Relaxed structures: CuZn(110) on Mo2N(001) (anti-anatase structure)

The metal film is strained to fit the substrate, and the learned potential PET-MAD placed it. DFT then relaxed the substrate's upper half and the film's two nearest planes, with the rest of the film rigid.

The strained film alone (24 Cu and 24 Zn atoms), relaxed in r2SCAN+rVV10:
48
Lattice="4.2477 4.2477 0 -8.4955 8.4955 0 0 0 29.7177" pbc="T T F"
Zn -0.332 0.367 17.99
Zn 1.776 2.504 18.011
Zn -3.179 3.215 17.996
Zn -1.033 5.314 17.996
Zn -5.992 6.025 18.011
Zn -3.879 8.163 17.99
Cu -0.708 2.835 18.186
Cu 1.446 4.989 18.185
Cu -3.506 5.694 18.186
Cu -1.41 7.787 18.185
Cu -6.353 8.511 18.199
Cu -4.232 10.636 18.205
Cu 0.719 1.428 20.099
Cu 2.858 3.56 20.099
Zn 0.375 3.908 20.137
Cu -2.106 4.264 20.098
Zn -4.587 4.62 20.137
Cu 0.018 6.388 20.1
Cu -4.93 7.101 20.1
Cu -2.822 9.215 20.1
Zn -1.755 1.787 20.154
Zn -2.457 6.741 20.154
Zn -7.409 7.447 20.156
Zn -5.298 9.577 20.156
Zn -0.336 0.37 22.136
Zn 1.788 2.494 22.136
Cu -0.69 2.848 22.136
Zn -3.168 3.202 22.136
Cu 1.434 4.972 22.136
Zn -1.044 5.325 22.136
Cu -3.522 5.679 22.136
Zn -6 6.033 22.136
Cu -1.398 7.803 22.136
Zn -3.876 8.157 22.136
Cu -6.354 8.511 22.136
Cu -4.23 10.635 22.136
Cu 0.726 1.432 24.191
Zn -1.752 1.786 24.191
Cu 2.85 3.556 24.191
Zn 0.372 3.91 24.191
Cu -2.106 4.264 24.191
Zn -4.584 4.618 24.191
Cu 0.018 6.388 24.191
Zn -2.46 6.741 24.191
Cu -4.938 7.095 24.191
Zn -7.416 7.449 24.191
Cu -2.814 9.219 24.191
Zn -5.292 9.573 24.191

The substrate's slab alone (48 Mo and 24 N atoms), relaxed in r2SCAN+rVV10:
72
Lattice="4.2477 4.2477 0 -8.4955 8.4955 0 0 0 29.7177" pbc="T T F"
N -0.001 2.123 5.5
N -4.248 6.371 5.5
N -0.001 6.371 5.5
N -4.248 10.618 5.5
Mo -4.236 4.249 5.77
Mo 0.012 4.249 5.77
Mo -8.483 8.496 5.77
Mo -4.236 8.496 5.77
Mo -2.124 2.125 5.861
Mo 2.123 2.125 5.861
Mo -6.372 6.373 5.861
Mo -2.124 6.373 5.861
Mo -2.12 4.246 7.546
Mo 2.127 4.246 7.546
Mo -6.368 8.494 7.546
Mo -2.12 8.494 7.546
Mo -0.006 2.123 7.66
Mo -4.254 6.371 7.66
Mo -0.006 6.371 7.66
Mo -4.254 10.619 7.66
N -0.001 4.247 7.765
N 4.247 4.247 7.765
N -4.248 8.495 7.765
N -0.001 8.495 7.765
Mo -2.124 2.124 9.612
Mo 2.124 2.124 9.612
Mo -6.372 6.372 9.612
Mo -2.124 6.372 9.612
N -2.124 4.248 9.722
N 2.124 4.248 9.722
N -6.372 8.495 9.722
N -2.124 8.495 9.722
Mo 0 0 9.832
Mo -4.248 4.248 9.832
Mo 0 4.248 9.832
Mo -4.248 8.495 9.832
Mo -0.001 2.124 11.484
Mo -4.249 6.372 11.483
Mo -0.001 6.37 11.484
Mo -4.249 10.62 11.484
N 2.123 2.123 11.721
N -2.125 6.371 11.721
N 2.123 6.371 11.721
N -2.125 10.619 11.721
Mo -2.124 4.247 11.785
Mo 2.121 4.247 11.784
Mo -6.375 8.495 11.785
Mo -2.126 8.495 11.785
N -0.001 2.123 13.588
N -4.248 6.371 13.587
N -0.001 6.371 13.587
N -4.248 10.618 13.587
Mo 0 -0.001 13.724
Mo -0.002 4.247 13.724
Mo -4.248 8.495 13.724
Mo -0.001 8.495 13.724
Mo -2.125 2.124 13.859
Mo 2.123 2.122 13.859
Mo -2.125 6.371 13.86
Mo -2.125 10.618 13.859
Mo -2.125 4.245 15.521
Mo 2.123 4.247 15.52
Mo -6.372 8.495 15.521
Mo -2.125 8.496 15.521
Mo -0.002 2.123 15.6
Mo -4.251 6.371 15.599
Mo -0.002 6.371 15.599
Mo -4.25 10.619 15.599
N 0 4.248 15.884
N 4.247 4.247 15.884
N -4.248 8.495 15.885
N 0 8.495 15.885

The strained film alone (24 Cu and 24 Zn atoms), relaxed in r2SCAN+rVV10:
48
Lattice="4.2477 4.2477 0 -8.4955 8.4955 0 0 0 29.7177" pbc="T T F"
Zn 0.132 0.833 18.008
Zn 2.256 2.957 18.008
Zn -2.7 3.665 18.008
Zn -0.576 5.789 18.008
Zn -5.531 6.497 18.008
Zn -3.408 8.62 18.008
Cu -0.222 3.31 18.174
Cu 1.902 5.434 18.174
Cu -3.054 6.142 18.174
Cu -0.93 8.266 18.174
Cu -5.885 8.974 18.174
Cu -3.762 11.098 18.174
Cu 1.191 1.896 20.131
Cu 3.314 4.02 20.131
Cu -1.641 4.728 20.131
Cu 0.483 6.851 20.131
Cu -4.473 7.559 20.131
Cu -2.349 9.683 20.131
Zn -1.288 2.251 20.163
Zn 0.836 4.374 20.163
Zn -4.12 5.082 20.163
Zn -1.996 7.206 20.163
Zn -6.952 7.914 20.163
Zn -4.828 10.038 20.163
Zn 0.128 0.833 22.174
Zn 2.252 2.957 22.174
Cu -0.225 3.311 22.174
Zn -2.703 3.665 22.174
Cu 1.898 5.435 22.174
Zn -0.58 5.789 22.174
Cu -3.057 6.143 22.174
Zn -5.535 6.497 22.174
Cu -0.933 8.267 22.174
Zn -3.411 8.62 22.174
Cu -5.889 8.974 22.174
Cu -3.765 11.098 22.174
Cu 1.19 1.895 24.229
Zn -1.287 2.249 24.229
Cu 3.314 4.019 24.229
Zn 0.836 4.373 24.229
Cu -1.641 4.727 24.229
Zn -4.119 5.081 24.229
Cu 0.482 6.851 24.229
Zn -1.995 7.205 24.229
Cu -4.473 7.559 24.229
Zn -6.951 7.912 24.229
Cu -2.349 9.682 24.229
Zn -4.827 10.036 24.229
